Relaxed surfaces of NSc6O5 (Pmmm)

Miller indices refer to the conventional cell with roughly a = 3.1 Å, b = 4.5 Å, c = 9.4 Å. A slab's termination, or an adsorbate's site, needn't be the most stable one. Unless it was free, the lattice is the bulk crystal's, which may come from another functional.

A (010) slab (3 N, 15 O and 18 Sc atoms), relaxed in r2SCAN with the first 12 atoms held:
36
Lattice="3.1464 0 0 0 9.4609 0 0 0 26.0243" pbc="T T F"
Sc 0 0 11.9
O 1.573 1.604 11.9
Sc 0 3.188 11.9
O 1.573 4.73 11.9
Sc 0 6.273 11.9
O 1.573 7.857 11.9
N 0 0 14.125
Sc 1.573 1.513 14.125
O 0 3.152 14.125
Sc 1.573 4.73 14.125
O 0 6.308 14.125
Sc 1.573 7.948 14.125
O 1.573 1.586 7.431
O 1.573 4.73 7.411
O 1.573 7.875 7.431
Sc 0 0 7.536
Sc 0 3.176 7.533
Sc 0 6.285 7.533
N 0 0 9.669
Sc 1.573 1.521 9.67
O 0 3.155 9.698
Sc 1.573 4.73 9.657
O 0 6.306 9.698
Sc 1.573 7.94 9.67
Sc 0 0 16.337
Sc 0 3.182 16.323
Sc 0 6.279 16.323
O 1.573 1.597 16.381
O 1.573 4.73 16.393
O 1.573 7.864 16.381
Sc 1.573 1.507 18.546
O 0 3.188 18.53
O 0 6.273 18.53
Sc 1.573 7.954 18.546
N 0 0 18.598
Sc 1.573 4.73 18.559

A (103) slab (5 N, 25 O and 30 Sc atoms), relaxed in r2SCAN:
60
Lattice="4.4497 0 0 0 13.3645 0 0 0 23.9004" pbc="T T F"
O 0 2.216 7.431
O 2.225 4.489 7.417
N 0 11.162 7.445
O 2.225 0.028 7.471
O 0 6.672 7.488
O 2.225 8.889 7.458
Sc 2.225 2.282 7.585
Sc 0 4.434 7.569
Sc 2.225 6.661 7.553
Sc 0 8.973 7.565
Sc 2.225 11.146 7.56
Sc 0 13.322 7.568
O 0 0.017 9.74
Sc 2.225 0.024 9.697
Sc 0 2.269 9.674
Sc 2.225 4.425 9.665
Sc 0 6.729 9.749
O 2.225 6.676 9.717
N 0 8.915 9.703
Sc 2.225 8.931 9.697
Sc 0 11.108 9.684
O 2.225 11.171 9.736
O 2.225 2.21 9.771
O 0 4.488 9.761
O 0 2.239 11.935
O 2.225 4.459 11.929
Sc 0 8.884 11.891
Sc 2.225 11.157 11.946
Sc 0 0.015 11.95
O 2.225 0.015 11.95
Sc 2.225 2.238 11.954
Sc 0 4.511 12.009
N 0 6.698 11.95
Sc 2.225 6.698 11.95
O 2.225 8.936 11.971
O 0 11.156 11.965
O 0 8.907 14.14
O 2.225 11.185 14.129
O 0 0.014 14.161
Sc 2.225 0.006 14.203
O 2.225 2.225 14.164
Sc 0 2.287 14.216
N 0 4.48 14.198
Sc 2.225 4.464 14.203
Sc 0 6.666 14.152
O 2.225 6.719 14.183
Sc 2.225 8.97 14.236
Sc 0 11.126 14.227
Sc 0 0.073 16.332
Sc 2.225 2.249 16.341
Sc 0 4.422 16.335
Sc 2.225 6.734 16.348
Sc 0 8.961 16.332
Sc 2.225 11.113 16.316
O 2.225 0.002 16.43
O 2.225 4.506 16.442
O 0 6.723 16.413
N 0 2.233 16.455
O 2.225 8.906 16.483
O 0 11.179 16.469

A (102) slab (8 N, 40 O and 48 Sc atoms), relaxed in r2SCAN:
96
Lattice="8.8994 0 0 0 11.3626 0 0 0 25.3793" pbc="T T F"
Sc 8.89 2.826 7.414
O 1.99 2.798 7.583
O 4.445 0.68 7.927
O 0.063 0.775 7.906
Sc 6.561 0.812 7.945
Sc 2.328 0.831 7.966
O 2.234 10.039 8.289
O 6.69 10.043 8.331
Sc 0.011 9.991 8.424
Sc 4.446 9.954 8.462
N 4.456 7.851 8.746
N 8.896 7.889 8.75
Sc 2.234 7.896 8.853
Sc 6.675 7.893 8.851
O 2.245 5.7 9.222
Sc 8.877 5.779 9.196
O 6.648 5.74 9.271
Sc 4.464 5.787 9.287
Sc 2.271 3.564 9.457
Sc 6.679 3.555 9.488
O 0.053 3.498 9.613
O 4.455 3.56 9.66
O 2.225 1.35 10.034
Sc 8.837 1.346 10.01
Sc 4.475 1.368 9.996
O 6.659 1.34 10.089
O 0.003 10.503 10.519
Sc 2.239 10.487 10.504
O 4.457 10.517 10.546
Sc 6.668 10.517 10.507
Sc 0.007 8.265 10.959
O 2.223 8.314 10.985
Sc 4.447 8.284 10.959
O 6.679 8.329 10.976
N 0.005 6.122 11.343
Sc 2.226 6.133 11.404
N 4.459 6.142 11.385
Sc 6.687 6.135 11.425
O 2.238 3.917 11.713
O 6.682 3.918 11.745
Sc 0.006 3.998 11.816
Sc 4.463 4.013 11.86
Sc 2.239 1.748 12.226
O 0.012 1.761 12.211
O 4.455 1.774 12.201
Sc 6.673 1.753 12.234
O 2.223 10.946 12.689
Sc 4.448 10.948 12.694
O 6.673 10.944 12.691
Sc 8.897 10.942 12.685
Sc 2.223 8.774 13.146
O 0.006 8.753 13.178
O 4.461 8.766 13.169
Sc 6.688 8.779 13.153
Sc 0.013 6.515 13.519
Sc 4.456 6.529 13.563
O 2.232 6.609 13.634
O 6.687 6.611 13.666
N 0.009 4.385 13.994
Sc 2.237 4.392 13.954
N 4.455 4.405 14.036
Sc 6.675 4.395 13.976
O 2.229 2.198 14.403
O 6.673 2.214 14.395
Sc 8.897 2.244 14.421
Sc 4.457 2.262 14.421
O 0.008 0.01 14.834
Sc 2.218 0.01 14.872
O 4.453 0.025 14.86
Sc 6.689 0.04 14.875
O 2.21 9.188 15.29
O 6.675 9.177 15.345
Sc 0.026 9.159 15.384
Sc 4.387 9.181 15.369
O 0.006 6.967 15.719
O 4.503 7.029 15.767
Sc 2.229 6.972 15.891
Sc 6.72 6.963 15.922
Sc 0.014 4.74 16.093
O 2.198 4.788 16.108
Sc 4.427 4.748 16.184
O 6.694 4.827 16.157
Sc 2.226 2.634 16.528
Sc 6.684 2.631 16.526
N 4.446 2.639 16.629
N 0.006 2.677 16.633
Sc 8.896 0.573 16.917
O 2.24 0.485 17.049
Sc 4.461 0.536 16.956
O 6.683 0.489 17.09
Sc 2.111 9.715 17.434
Sc 6.777 9.697 17.413
O 4.513 9.752 17.473
O 8.894 9.847 17.452
O 6.44 7.729 17.796
Sc 4.44 7.701 17.965

A (011) slab (3 N, 15 O and 18 Sc atoms), relaxed in r2SCAN with the first 14 atoms held:
36
Lattice="3.1464 0 0 0 10.4551 0 0 0 26.9687" pbc="T T F"
O 1.573 4.292 11.466
O 0 9.496 11.477
Sc 0 2.841 12.148
Sc 1.573 8.068 12.148
O 1.573 1.389 12.831
O 0 6.64 12.82
Sc 1.573 5.156 13.518
Sc 0 10.411 13.505
N 0 3.788 14.161
O 1.573 9.015 14.161
Sc 1.573 2.419 14.805
Sc 0 7.62 14.818
O 0 0.935 15.503
O 1.573 6.186 15.492
O 0 7.337 7.72
Sc 0 0.904 8.192
Sc 1.573 6.199 8.173
O 1.573 9.949 8.845
O 0 4.807 8.887
Sc 1.573 3.27 9.407
Sc 0 8.569 9.403
N 0 1.903 10.122
O 1.573 7.107 10.107
Sc 1.573 0.547 10.773
Sc 0 5.694 10.859
Sc 1.573 9.972 16.109
Sc 0 4.7 16.185
O 1.573 3.278 16.844
O 0 8.559 16.862
Sc 0 1.889 17.578
Sc 1.573 7.033 17.666
O 1.573 0.44 18.084
N 0 5.652 18.159
Sc 1.573 4.308 18.813
Sc 0 9.483 18.795
O 1.573 8.378 19.265
